Relaxed structures: Fdd2 Sr3As4(110) on P-4m2 InGaAs2(001) [zincblende (100)]

1 cell of Sr3As4(110) on 4 of InGaAs2(001), with [001] along [110]; the film is strained by +0.4% and −2.4% in the plane and +0.9% along its normal. The learned potential PET-MAD placed the film on the substrate, for up to three pairs of terminations. DFT then relaxed up to 6 Å on each side of the interface, with the rest of the substrate held and the rest of the film rigid, and the same atoms of each slab alone.

The interface (64 As, 16 Ga, 16 In and 24 Sr atoms), relaxed in r2SCAN+rVV10:
120
Lattice="4.1287 4.1287 0 -8.2574 8.2574 0 0 0 60.48" pbc="T T F"
As -2.066 3.893 7.383
As 2.06 4.356 7.382
Ga -2.064 6.188 7.351
As -6.194 8.022 7.383
As -2.068 8.484 7.382
Ga -6.193 10.317 7.351
In -0.003 4.122 9.073
In 4.126 4.124 9.07
In -4.131 8.251 9.073
In -0.003 8.253 9.07
As -0.003 2.058 10.691
As -4.132 6.186 10.691
As 0.005 6.189 10.692
As -4.124 10.318 10.692
Ga -2.064 2.064 12.045
Ga 2.064 2.064 12.045
Ga -6.193 6.193 12.045
Ga -2.064 6.193 12.045
As -2.064 4.129 13.407
As 2.064 4.129 13.407
As -6.193 8.257 13.407
As -2.064 8.257 13.407
In 0 0 15.009
In -4.129 4.129 15.009
In 0 4.129 15.009
In -4.129 8.257 15.009
As 0 2.064 16.611
As -4.129 6.193 16.611
As 0 6.193 16.611
As -4.129 10.322 16.611
Ga -2.064 2.064 17.974
Ga 2.064 2.064 17.974
Ga -6.193 6.193 17.974
Ga -2.064 6.193 17.974
As -2.064 4.129 19.336
As 2.064 4.129 19.336
As -6.193 8.257 19.336
As -2.064 8.257 19.336
In 0 0 20.938
In -4.129 4.129 20.938
In 0 4.129 20.938
In -4.129 8.257 20.938
As 0 2.064 22.54
As -4.129 6.193 22.54
As 0 6.193 22.54
As -4.129 10.322 22.54
Ga -2.064 2.064 23.903
Ga 2.064 2.064 23.903
Ga -6.193 6.193 23.903
Ga -2.064 6.193 23.903
As -6.242 8.251 25.232
As -2.052 4.119 25.274
As 1.972 4.154 25.275
As -1.986 8.244 25.259
In -4.118 8.292 26.726
In 4.055 4.124 26.817
In 0.061 8.111 26.934
In -0.062 4.229 26.983
As -3.785 6.192 28.305
As 0.147 2.069 28.425
As -4.317 10.279 28.409
Ga -6.1 6.393 28.742
As -0.122 6.21 28.886
Ga 2.19 5.893 29.545
As -6.447 7.194 30.918
Sr 1.776 1.976 30.965
Sr -4.101 4.897 31.072
As 2.872 4.858 31.842
As -1.499 3.151 32.026
As -4.564 8.002 32.279
Sr 0.096 5.499 33.165
Sr -3.084 10.474 33.529
As -0.966 8.226 34.012
As -2.623 4.032 34.105
As -5.791 9.148 34.15
Sr -0.522 1.697 34.948
Sr -3.686 6.825 35.105
As 0.982 4.321 36.079
As -6.669 7.868 36.1
Sr 0.051 7.283 36.925
Sr -5.133 10.408 36.988
As 2.393 5.178 37.912
As -2.634 5.861 37.911
As -2.815 8.319 37.861
Sr -0.29 3.703 38.882
Sr -5.45 6.797 38.877
As 1.198 6.375 39.844
As -3.909 9.428 39.902
As -6.359 9.617 39.85
Sr 3.307 4.054 40.834
Sr -1.836 7.112 40.769
As 0.338 4.965 41.685
As -4.457 5.63 41.846
Sr -5.387 8.593 42.693
Sr -2.315 3.46 42.755
As 0.004 1.371 43.628
As -3.046 6.487 43.679
As -3.944 11.299 43.678
Sr 1.497 3.978 44.644
Sr -1.6 9.142 44.649
As 0.589 6.798 45.617
As -4.24 7.685 45.611
As -1.091 2.481 45.669
Sr -7.275 8.422 46.537
Sr -2.131 5.364 46.601
As -5.1 6.275 47.453
As 2.491 2.811 47.613
Sr 1.598 5.75 48.445
Sr -3.636 8.897 48.524
As -1.287 6.824 49.424
As -4.316 11.954 49.408
As -1.174 4.343 49.552
Sr -4.029 5.375 50.246
Sr 1.319 2.196 50.424
As 2.856 4.973 51.358
As -4.769 8.113 51.445
As -2.325 7.764 51.577
Sr -0.127 5.475 52.155
Sr -3.456 10.814 52.291
As 2.012 3.565 53.145

The strained slab of Fdd2 Sr3As4(110) alone (32 As and 24 Sr atoms), relaxed in r2SCAN+rVV10:
56
Lattice="4.1287 4.1287 0 -8.2574 8.2574 0 0 0 35.84" pbc="T T F"
As -5.875 7.234 6.551
Sr 1.399 1.782 7.379
Sr -3.965 5.125 7.518
As -1.671 2.912 8.091
As 2.836 4.606 8.222
As -4.456 8.119 8.285
Sr -3.097 10.712 9.285
Sr 0.09 5.354 9.415
As -0.948 8.196 10.122
As -2.596 3.967 10.246
As -5.713 9.162 10.284
Sr -0.506 1.615 11.137
Sr -3.694 6.852 11.231
As -6.639 7.766 12.135
As 0.993 4.28 12.222
Sr 0.063 7.242 13.069
Sr -5.122 10.367 13.132
As -2.803 8.278 14.005
As 2.404 5.137 14.056
As -2.623 5.82 14.055
Sr -0.278 3.662 15.026
Sr -5.439 6.756 15.021
As 1.21 6.334 15.988
As -3.898 9.387 16.046
As -6.347 9.576 15.994
Sr -1.825 7.071 16.913
Sr 3.319 4.013 16.978
As 0.35 4.924 17.829
As -4.445 5.589 17.99
Sr -5.375 8.552 18.837
Sr -2.303 3.419 18.899
As 0.016 1.33 19.772
As -3.034 6.446 19.823
As -3.932 11.258 19.822
Sr 1.509 3.937 20.788
Sr -1.588 9.101 20.793
As -1.079 2.44 21.813
As 0.6 6.757 21.761
As -4.229 7.644 21.755
Sr -2.12 5.323 22.745
Sr -7.263 8.381 22.681
As -5.088 6.234 23.596
As 2.502 2.77 23.757
Sr 1.609 5.709 24.589
Sr -3.624 8.856 24.668
As -1.276 6.783 25.568
As -4.304 11.913 25.552
As -1.163 4.302 25.696
Sr -4.017 5.334 26.39
Sr 1.331 2.155 26.568
As 2.868 4.932 27.502
As -4.757 8.072 27.589
As -2.313 7.723 27.721
Sr -0.115 5.434 28.299
Sr -3.444 10.773 28.435
As 2.023 3.524 29.289

The interface (64 As, 16 Ga, 16 In and 24 Sr atoms), relaxed in r2SCAN+rVV10:
120
Lattice="4.1287 4.1287 0 -8.2574 8.2574 0 0 0 60.48" pbc="T T F"
In 0 0.005 7.388
In -4.129 4.133 7.388
As 0.001 2.473 7.638
As 0.002 5.793 7.64
As -4.128 6.602 7.638
As -4.127 9.921 7.64
Ga -2.065 2.064 9.089
Ga 2.063 2.063 9.089
Ga -2.065 6.191 9.089
Ga -2.065 10.321 9.089
As -2.076 4.127 10.487
As 2.077 4.128 10.485
As -6.205 8.255 10.487
As -2.051 8.256 10.485
In 0 0 12.084
In -4.129 4.129 12.084
In 0 4.129 12.084
In -4.129 8.257 12.084
As 0 2.064 13.685
As -4.129 6.193 13.685
As 0 6.193 13.685
As -4.129 10.322 13.685
Ga -2.064 2.064 15.048
Ga 2.064 2.064 15.048
Ga -6.193 6.193 15.048
Ga -2.064 6.193 15.048
As -2.064 4.129 16.411
As 2.064 4.129 16.411
As -6.193 8.257 16.411
As -2.064 8.257 16.411
In 0 0 18.013
In -4.129 4.129 18.013
In 0 4.129 18.013
In -4.129 8.257 18.013
As 0 2.064 19.614
As -4.129 6.193 19.614
As 0 6.193 19.614
As -4.129 10.322 19.614
Ga -2.064 2.064 20.977
Ga 2.064 2.064 20.977
Ga -6.193 6.193 20.977
Ga -2.064 6.193 20.977
As -2.064 4.129 22.34
As 2.064 4.129 22.34
As -6.193 8.257 22.34
As -2.064 8.257 22.34
In 0 0 23.942
In -4.129 4.129 23.942
In 0 4.129 23.942
In -4.129 8.257 23.942
As -4.113 6.212 25.52
As -0.033 6.195 25.523
As -4.043 10.308 25.549
As -0.042 2.06 25.552
Ga -6.157 10.261 26.816
Ga 1.968 6.162 26.941
Ga -2.08 6.264 26.9
Ga -6.089 6.188 26.969
As 2.27 4.019 28.293
As -2.37 4.253 28.254
As -6.393 8.272 28.31
As -1.708 8.232 28.402
In -0.107 3.473 29.123
In -4.029 8.752 29.302
As -1.366 1.515 30.491
Sr 0.302 7.647 30.85
Sr -6.871 8.916 31.242
As -3.962 10.183 31.723
As -5.64 5.977 31.99
As -0.58 3.16 32.34
Sr 1.984 4.57 33.172
Sr -3.251 7.569 33.234
As -0.438 6.599 33.859
As 0.599 1.795 34.108
As -4.734 4.94 34.099
Sr -7.01 7.021 34.944
Sr -1.85 3.894 35.04
As -0.853 0.943 35.955
As -4.366 8.557 36.033
Sr 1.721 2.442 36.942
Sr -1.404 7.627 36.88
As -0.368 4.761 37.815
As -2.826 4.941 37.865
As -3.509 9.968 37.866
Sr -1.889 2.125 38.831
Sr -4.984 7.285 38.836
As 0.93 1.216 39.804
As -2.311 8.773 39.798
As 0.742 3.666 39.856
Sr -1.575 5.739 40.724
Sr -4.633 10.883 40.788
As -3.722 7.914 41.639
As -3.056 3.119 41.8
Sr -0.094 2.188 42.647
Sr -5.226 5.261 42.709
As 2.612 3.631 43.632
As -2.199 4.53 43.634
As -7.316 7.58 43.583
Sr 0.455 5.976 44.603
Sr -4.708 9.072 44.599
As -1.002 3.335 45.566
As -6.206 6.485 45.624
As -1.888 8.164 45.572
Sr -0.265 0.301 46.491
Sr -3.323 5.444 46.555
As -2.412 2.475 47.407
As -5.875 10.066 47.567
Sr -2.937 9.173 48.399
Sr 0.21 3.94 48.478
As -1.862 6.288 49.378
As -4.99 11.517 49.362
As -4.343 6.401 49.506
Sr -3.312 3.547 50.201
Sr -6.491 8.895 50.378
As -3.713 10.432 51.312
As -0.574 2.807 51.399
As -0.923 5.25 51.531
Sr -3.212 7.449 52.109
Sr 2.127 4.119 52.245
As -5.121 9.587 53.1
